Relaxed point defects in SnIn8Cd2S13Se3 (R3m)

Each is one defect in a periodic cell, named by the atoms that it adds and removes. Nearby atoms may have rearranged, and its site needn't be the most stable one. Unless it was free, the lattice is the bulk crystal's, which may come from another functional.

One interstitial Ag atom (AgCd6In24S39Se9Sn3), relaxed in r2SCAN+rVV10 with the lattice free:
82
Lattice="0 13.3291 0.0006 -11.548 -33.3227 -0.0015 0 -17.7715 12.5869" pbc="T T T"
In -11.515 -24.438 0.746
In -7.685 -17.803 0.748
In -3.855 -11.109 0.747
S -11.522 -35.39 1.579
S -9.455 -25.629 1.579
S -9.75 -18.989 1.574
S -7.685 -15.43 1.6
S -5.914 -12.3 1.579
S -3.848 -8.732 1.58
S -5.62 -5.66 1.575
S -2.024 -5.629 1.595
S -1.797 1.036 1.595
S -11.528 -28.888 1.691
S -3.841 -2.23 1.692
S -7.685 -22.231 1.885
In -11.522 -31.014 3.114
In -9.692 -27.817 3.119
In -5.678 -14.488 3.12
In -1.83 -7.843 3.113
In -3.847 -4.356 3.115
In -1.991 -1.179 3.114
In -7.685 -24.435 3.213
In -9.594 -21.126 3.203
In -5.775 -21.126 3.203
S -3.802 -6.656 4.443
S -0.02 0.008 4.444
S -7.685 -26.708 4.464
S -9.739 -29.923 4.665
S -11.536 -26.82 4.663
S -9.485 -23.265 4.698
S -5.885 -23.265 4.698
S -7.685 -20.158 4.694
S -5.631 -16.594 4.666
S -3.834 -13.491 4.664
S -1.768 -9.929 4.665
S -2.053 -3.264 4.665
Cd -7.685 -17.778 5.51
Cd -3.815 -11.121 5.51
Cd -0.007 -4.457 5.51
In -11.52 -28.882 6.301
In -7.685 -22.24 6.326
In -3.849 -15.552 6.301
Cd -11.536 -33.332 7.027
Cd -3.833 -20.003 7.028
Cd -7.685 -26.671 7.074
S -9.454 -34.503 7.907
S -9.771 -27.871 7.937
S -7.685 -24.266 7.948
S -5.915 -21.174 7.908
S -3.811 -17.613 7.898
S -2.044 -14.558 7.898
S -5.598 -14.542 7.938
S -0.011 -10.948 7.899
S -1.777 -7.893 7.898
S -11.546 -37.771 8.005
S -7.685 -31.122 8.005
S -3.824 -11.113 8.006
In -9.676 -36.613 9.418
In -9.622 -30.081 9.413
In -5.693 -23.284 9.418
In -5.747 -16.752 9.414
In -3.756 -13.31 9.414
In -0.066 -6.645 9.414
In -7.685 -33.285 9.469
In -1.873 -16.695 9.464
In -1.948 -10.03 9.464
S -11.521 -42.211 10.858
S -7.685 -35.568 10.86
S -3.849 -15.553 10.859
Se -9.698 -38.837 10.962
Se -9.657 -32.27 11.024
Se -7.685 -28.984 10.955
Se -5.671 -25.508 10.962
Se -3.813 -22.156 11.02
Se -5.713 -18.941 11.025
Se -1.98 -18.909 11.023
Se -0.009 -15.491 11.02
Se -1.842 -12.245 11.023
Ag -7.685 -26.666 12.069
Sn -7.685 -31.196 12.404
Sn -3.754 -24.398 12.403
Sn -0.068 -4.405 12.404
